Relaxed structures from a DFT study of one HF molecule on free-standing pristine hexagonal bilayer SiO2

They can include metastable forms, forms that only their symmetry keeps from distorting, and reference structures, such as a clean host or a free molecule. Many lattices were held, and may come from another functional. Learned potentials proposed many of the starting structures, and made any amorphous part.

A sheet (1 F, 1 H, 56 O and 28 Si atoms), relaxed in r2SCAN+rVV10:
86
Lattice="13.1536 4.5565 0 -10.5229 9.1131 0 0 0 18" pbc="T T F"
O 3.917 2.331 6.046
O -5.204 4.556 6.046
O 5.321 4.557 6.046
O -6.609 6.784 6.045
O -1.348 6.783 6.049
O 3.916 6.784 6.045
O 9.18 6.784 6.05
O -3.979 6.887 6.045
O 1.283 6.889 6.046
O 6.548 6.886 6.046
O -2.572 9.112 6.048
O 2.69 9.114 6.044
O -3.976 11.34 6.046
O 1.284 11.34 6.049
O -1.346 11.443 6.046
O 3.915 11.445 6.024
O 1.286 2.23 6.053
O -1.343 2.331 6.052
O 0.059 4.559 6.052
O 10.583 4.558 6.052
O -7.833 9.116 6.05
Si 2.631 1.523 6.585
Si 0 3.041 6.59
Si 5.262 3.039 6.581
Si -5.264 6.075 6.579
Si -0.002 6.078 6.584
Si 5.262 6.076 6.58
Si 10.525 6.077 6.589
Si -7.897 7.594 6.57
Si -2.634 7.594 6.582
Si 2.63 7.595 6.578
Si 7.893 7.593 6.582
Si -2.631 10.632 6.581
Si 2.634 10.635 6.569
Si -0.002 12.152 6.584
O 2.638 1.517 8.197
O 0.001 3.044 8.201
O 5.263 3.039 8.194
O -5.271 6.078 8.192
O 0 6.085 8.197
O 5.26 6.077 8.193
O 10.524 6.078 8.2
O -7.918 7.577 8.187
O -2.64 7.591 8.195
O 2.63 7.601 8.192
O 7.892 7.595 8.195
O -2.631 10.631 8.194
O 2.66 10.643 8.186
O 0 12.144 8.195
Si 2.634 1.528 9.81
Si 0.002 3.043 9.816
Si 5.266 3.039 9.807
Si -5.27 6.07 9.804
Si -0.004 6.084 9.81
Si 5.261 6.076 9.805
Si 10.528 6.077 9.815
Si -7.891 7.602 9.793
Si -2.642 7.592 9.808
Si 2.633 7.597 9.803
Si 7.894 7.591 9.808
Si -2.631 10.629 9.807
Si 2.626 10.633 9.793
Si -0.006 12.152 9.809
O 1.291 2.233 10.338
O 3.918 2.34 10.344
O -1.353 2.352 10.343
O -5.189 4.555 10.341
O 0.08 4.566 10.344
O 5.337 4.558 10.34
O 10.583 4.555 10.337
O -6.64 6.747 10.332
O -1.363 6.769 10.341
O 3.904 6.766 10.339
O 9.171 6.772 10.344
O -4.001 6.906 10.34
O 1.27 6.925 10.339
O 6.537 6.902 10.339
O -7.804 9.114 10.332
O -2.566 9.111 10.341
O 2.741 9.122 10.331
O -3.978 11.332 10.341
O 1.272 11.313 10.33
O -1.35 11.445 10.343
O 3.872 11.519 10.362
H 3.15 12.761 11.546
F 2.731 13.484 11.976

A sheet (1 F, 1 H, 56 O and 28 Si atoms), relaxed in r2SCAN+rVV10:
86
Lattice="13.1536 4.5565 0 -10.5229 9.1131 0 0 0 18" pbc="T T F"
O 3.937 2.294 6.843
O -6.578 6.817 6.847
O 1.309 6.846 6.843
O 3.945 6.834 6.841
O 9.203 6.823 6.842
O -1.327 11.394 6.847
O 1.303 11.387 6.836
O 3.947 11.407 6.835
O -1.323 2.287 6.852
O 1.31 2.263 6.852
O -5.248 4.552 6.852
O 0.017 4.551 6.85
O 5.271 4.559 6.854
O 10.519 4.555 6.859
O -3.948 6.838 6.851
O -1.317 6.821 6.854
O 6.573 6.844 6.853
O -7.861 9.112 6.86
O -2.623 9.109 6.852
O 2.64 9.122 6.913
O -3.956 11.38 6.853
Si 2.632 1.52 7.391
Si 0.001 3.029 7.39
Si 5.256 3.038 7.387
Si -5.257 6.07 7.387
Si 0.003 6.067 7.386
Si 5.262 6.078 7.386
Si 10.523 6.075 7.391
Si -7.881 7.594 7.386
Si -2.629 7.589 7.387
Si 2.631 7.581 7.391
Si 7.898 7.59 7.387
Si -2.637 10.628 7.387
Si 2.63 10.657 7.371
Si -0.012 12.15 7.386
O 2.661 1.535 9
O 5.259 3.039 9
O -0.001 3.054 9
O -5.26 6.075 9
O 0.012 6.078 9
O 5.25 6.085 9
O 10.493 6.091 9
O -7.888 7.562 9
O -2.629 7.59 9
O 2.633 7.56 9
O 7.894 7.59 9
O -2.634 10.628 9
O 2.63 10.813 9
O -0.006 12.118 9
H 2.628 12.652 8.998
F 2.628 13.601 9.001
Si 2.631 1.52 10.609
Si 0 3.029 10.61
Si 5.256 3.038 10.613
Si -5.258 6.069 10.613
Si 0.003 6.068 10.614
Si 5.262 6.078 10.613
Si 10.523 6.075 10.609
Si -7.881 7.594 10.614
Si -2.629 7.589 10.612
Si 2.631 7.581 10.609
Si 7.897 7.589 10.613
Si -2.638 10.627 10.613
Si 2.63 10.657 10.629
Si -0.012 12.15 10.614
O -1.31 2.264 11.148
O 1.323 2.286 11.148
O 6.58 2.292 11.148
O -0.011 4.551 11.15
O 5.242 4.559 11.145
O 10.491 4.555 11.14
O -3.934 6.813 11.149
O -1.304 6.846 11.146
O 6.587 6.819 11.146
O -7.889 9.112 11.141
O -2.652 9.108 11.148
O 2.613 9.122 11.087
O 7.877 9.108 11.148
O 3.95 2.27 11.157
O -6.565 6.841 11.153
O 1.322 6.823 11.157
O 9.217 6.847 11.157
O 3.959 6.858 11.158
O -1.313 11.369 11.153
O 1.315 11.41 11.165
O 3.96 11.385 11.164

A sheet (1 F, 1 H, 56 O and 28 Si atoms), relaxed in r2SCAN+rVV10:
86
Lattice="13.1536 4.5565 0 -10.5229 9.1131 0 0 0 18" pbc="T T F"
F 2.744 13.47 6.01
H 3.162 12.747 6.438
O 3.875 11.515 7.65
O 1.292 2.235 7.674
O -1.351 2.349 7.669
O 3.919 2.337 7.67
O -5.192 4.555 7.672
O 0.076 4.567 7.669
O 5.332 4.559 7.674
O 10.581 4.555 7.675
O -6.637 6.75 7.681
O -1.361 6.773 7.672
O 3.906 6.77 7.674
O 9.173 6.775 7.669
O -3.999 6.902 7.673
O 1.271 6.923 7.674
O 6.539 6.898 7.673
O -7.808 9.114 7.682
O -2.571 9.112 7.672
O 2.737 9.122 7.681
O -3.977 11.337 7.672
O 1.275 11.316 7.683
O -1.348 11.443 7.669
Si 2.634 1.528 8.203
Si 0.002 3.044 8.196
Si 5.265 3.04 8.207
Si -5.27 6.07 8.209
Si -0.003 6.084 8.203
Si 5.26 6.076 8.208
Si 10.528 6.077 8.197
Si -7.891 7.602 8.22
Si -2.642 7.593 8.205
Si 2.633 7.598 8.209
Si 7.893 7.591 8.205
Si -2.631 10.631 8.206
Si 2.627 10.634 8.22
Si -0.005 12.152 8.204
O 2.636 1.517 9.817
O 0 3.045 9.811
O 5.262 3.04 9.82
O -5.27 6.077 9.821
O 0 6.086 9.816
O 5.259 6.079 9.821
O 10.525 6.078 9.812
O -7.918 7.577 9.827
O -2.641 7.592 9.818
O 2.63 7.602 9.821
O 7.891 7.595 9.818
O -2.631 10.632 9.819
O 2.661 10.644 9.827
O 0 12.145 9.817
Si 2.631 1.524 11.429
Si -0.001 3.042 11.422
Si 5.261 3.04 11.432
Si -5.264 6.075 11.434
Si -0.002 6.079 11.428
Si 5.261 6.078 11.433
Si 10.525 6.078 11.423
Si -7.897 7.595 11.443
Si -2.635 7.595 11.431
Si 2.629 7.596 11.434
Si 7.893 7.594 11.431
Si -2.632 10.633 11.432
Si 2.634 10.637 11.444
Si -0.003 12.153 11.429
O -1.292 2.242 11.96
O 3.968 2.242 11.967
O 1.337 2.321 11.96
O 6.599 2.319 11.968
O -0.045 4.56 11.96
O 5.215 4.559 11.968
O 10.479 4.559 11.961
O -3.928 6.797 11.968
O 1.335 6.801 11.966
O 6.599 6.797 11.967
O -6.557 6.874 11.968
O -1.296 6.875 11.964
O 3.967 6.876 11.968
O 9.232 6.874 11.963
O -7.937 9.117 11.964
O -2.678 9.114 11.966
O 2.585 9.116 11.968
O 7.846 9.113 11.967
O -1.294 11.354 11.967
O 1.335 11.431 11.964
O 3.966 11.358 11.99
